Relaxed structures: La2O2ClI

In La2O2ClI, every La atom was replaced by Sc, Y or Bi. Each began in the structure of La2O2ClI, and the atoms and the lattice relaxed within its symmetry.

La2O2ClI (P4mm), relaxed in r2SCAN (VASP):
{"group": "P4mm", "cell": {"a": 4.125, "c": 8.165}, "sites": [["Cl", "1b", 0.5, 0.5, 0.8389], ["I", "1a", 0, 0, 0.5278], ["La", "1a", 0, 0, 0.9951], ["La", "1b", 0.5, 0.5, 0.2897], ["O", "2c", 0, 0.5, 0.1476]]}

La2O2ClI (P4mm), relaxed in PBEsol (VASP):
{"group": "P4mm", "cell": {"a": 4.083, "c": 7.941}, "sites": [["Cl", "1b", 0.5, 0.5, 0.8339], ["I", "1a", 0, 0, 0.5317], ["La", "1a", 0, 0, 0.9918], ["La", "1b", 0.5, 0.5, 0.2935], ["O", "2c", 0, 0.5, 0.1478]]}

La2O2ClI (P4mm), relaxed in WC (Quantum ESPRESSO):
{"group": "P4mm", "cell": {"a": 4.093, "c": 7.923}, "sites": [["Cl", "1b", 0.5, 0.5, 0.833], ["I", "1a", 0, 0, 0.5326], ["La", "1a", 0, 0, 0.991], ["La", "1b", 0.5, 0.5, 0.2942], ["O", "2c", 0, 0.5, 0.1479]]}

La2O2ClI (P4mm), relaxed in mBEEF (VASP) (doubtful: it relaxed to a cell whose proportions differ from the given one's by over 8%):
{"group": "P4mm", "cell": {"a": 4.1, "c": 8.8}, "sites": [["Cl", "1b", 0.5, 0.5, 0.8517], ["I", "1a", 0, 0, 0.5067], ["La", "1a", 0, 0, 0.0094], ["La", "1b", 0.5, 0.5, 0.2821], ["O", "2c", 0, 0.5, 0.1483]]}

Sc2O2ClI (P4mm), unstable to distortion according to a learned potential, relaxed in PBEsol (VASP):
{"group": "P4mm", "cell": {"a": 3.618, "c": 8.517}, "sites": [["Cl", "1b", 0.5, 0.5, 0.8572], ["I", "1a", 0, 0, 0.4881], ["O", "2c", 0, 0.5, 0.1503], ["Sc", "1a", 0, 0, 0.031], ["Sc", "1b", 0.5, 0.5, 0.2697]]}

Sc2O2ClI (P4mm), unstable to distortion according to a learned potential, relaxed in WC (Quantum ESPRESSO):
{"group": "P4mm", "cell": {"a": 3.618, "c": 8.565}, "sites": [["Cl", "1b", 0.5, 0.5, 0.8589], ["I", "1a", 0, 0, 0.4864], ["O", "2c", 0, 0.5, 0.1503], ["Sc", "1a", 0, 0, 0.032], ["Sc", "1b", 0.5, 0.5, 0.2687]]}

Sc2O2ClI (P4mm), unstable to distortion according to a learned potential, relaxed in mBEEF (VASP):
{"group": "P4mm", "cell": {"a": 3.673, "c": 9.009}, "sites": [["Cl", "1b", 0.5, 0.5, 0.8694], ["I", "1a", 0, 0, 0.4743], ["O", "2c", 0, 0.5, 0.1507], ["Sc", "1a", 0, 0, 0.037], ["Sc", "1b", 0.5, 0.5, 0.2644]]}

Y2O2ClI (P4mm), relaxed in PBEsol (VASP):
{"group": "P4mm", "cell": {"a": 3.835, "c": 8.338}, "sites": [["Cl", "1b", 0.5, 0.5, 0.8451], ["I", "1a", 0, 0, 0.5083], ["O", "2c", 0, 0.5, 0.149], ["Y", "1a", 0, 0, 0.0142], ["Y", "1b", 0.5, 0.5, 0.2809]]}

Y2O2ClI (P4mm), relaxed in WC (Quantum ESPRESSO):
{"group": "P4mm", "cell": {"a": 3.84, "c": 8.305}, "sites": [["Cl", "1b", 0.5, 0.5, 0.8443], ["I", "1a", 0, 0, 0.5098], ["O", "2c", 0, 0.5, 0.1489], ["Y", "1a", 0, 0, 0.0132], ["Y", "1b", 0.5, 0.5, 0.2814]]}

Y2O2ClI (P4mm), relaxed in mBEEF (VASP):
{"group": "P4mm", "cell": {"a": 3.875, "c": 9.03}, "sites": [["Cl", "1b", 0.5, 0.5, 0.8613], ["I", "1a", 0, 0, 0.4874], ["O", "2c", 0, 0.5, 0.1497], ["Y", "1a", 0, 0, 0.0265], ["Y", "1b", 0.5, 0.5, 0.2718]]}

Bi2O2ClI (P4mm), relaxed in PBEsol (VASP):
{"group": "P4mm", "cell": {"a": 3.923, "c": 8.379}, "sites": [["Bi", "1a", 0, 0, 0.9984], ["Bi", "1b", 0.5, 0.5, 0.2964], ["Cl", "1b", 0.5, 0.5, 0.8415], ["I", "1a", 0, 0, 0.5154], ["O", "2c", 0, 0.5, 0.1474]]}

Bi2O2ClI (P4mm), relaxed in WC (Quantum ESPRESSO):
{"group": "P4mm", "cell": {"a": 3.926, "c": 8.33}, "sites": [["Bi", "1a", 0, 0, 0.9971], ["Bi", "1b", 0.5, 0.5, 0.2972], ["Cl", "1b", 0.5, 0.5, 0.84], ["I", "1a", 0, 0, 0.5175], ["O", "2c", 0, 0.5, 0.1474]]}

Bi2O2ClI (P4mm), relaxed in mBEEF (VASP):
{"group": "P4mm", "cell": {"a": 3.94, "c": 9.088}, "sites": [["Bi", "1a", 0, 0, 0.0123], ["Bi", "1b", 0.5, 0.5, 0.2864], ["Cl", "1b", 0.5, 0.5, 0.8577], ["I", "1a", 0, 0, 0.4929], ["O", "2c", 0, 0.5, 0.1486]]}

Y2O2ClI (P4mm), held on the lattice of La2O2ClI, relaxed in r2SCAN (VASP):
{"group": "P4mm", "cell": {"a": 4.125, "c": 8.166}, "sites": [["Cl", "1b", 0.5, 0.5, 0.8559], ["I", "1a", 0, 0, 0.5029], ["O", "2c", 0, 0.5, 0.1485], ["Y", "1a", 0, 0, 0.0241], ["Y", "1b", 0.5, 0.5, 0.2667]]}

Y2O2ClI (P4mm), held on the lattice of La2O2ClI, relaxed in PBEsol (VASP):
{"group": "P4mm", "cell": {"a": 4.083, "c": 7.942}, "sites": [["Cl", "1b", 0.5, 0.5, 0.8508], ["I", "1a", 0, 0, 0.5094], ["O", "2c", 0, 0.5, 0.1484], ["Y", "1a", 0, 0, 0.0198], ["Y", "1b", 0.5, 0.5, 0.2698]]}

Y2O2ClI (P4mm), held on the lattice of La2O2ClI, relaxed in WC (Quantum ESPRESSO):
{"group": "P4mm", "cell": {"a": 4.093, "c": 7.923}, "sites": [["Cl", "1b", 0.5, 0.5, 0.8507], ["I", "1a", 0, 0, 0.5101], ["O", "2c", 0, 0.5, 0.1484], ["Y", "1a", 0, 0, 0.0194], ["Y", "1b", 0.5, 0.5, 0.2696]]}

Y2O2ClI (P4mm), held on the lattice of La2O2ClI, relaxed in mBEEF (VASP) (doubtful: it relaxed to a cell whose proportions differ from the given one's by over 8%):
{"group": "P4mm", "cell": {"a": 4.101, "c": 8.801}, "sites": [["Cl", "1b", 0.5, 0.5, 0.8687], ["I", "1a", 0, 0, 0.4819], ["O", "2c", 0, 0.5, 0.1496], ["Y", "1a", 0, 0, 0.0347], ["Y", "1b", 0.5, 0.5, 0.2622]]}
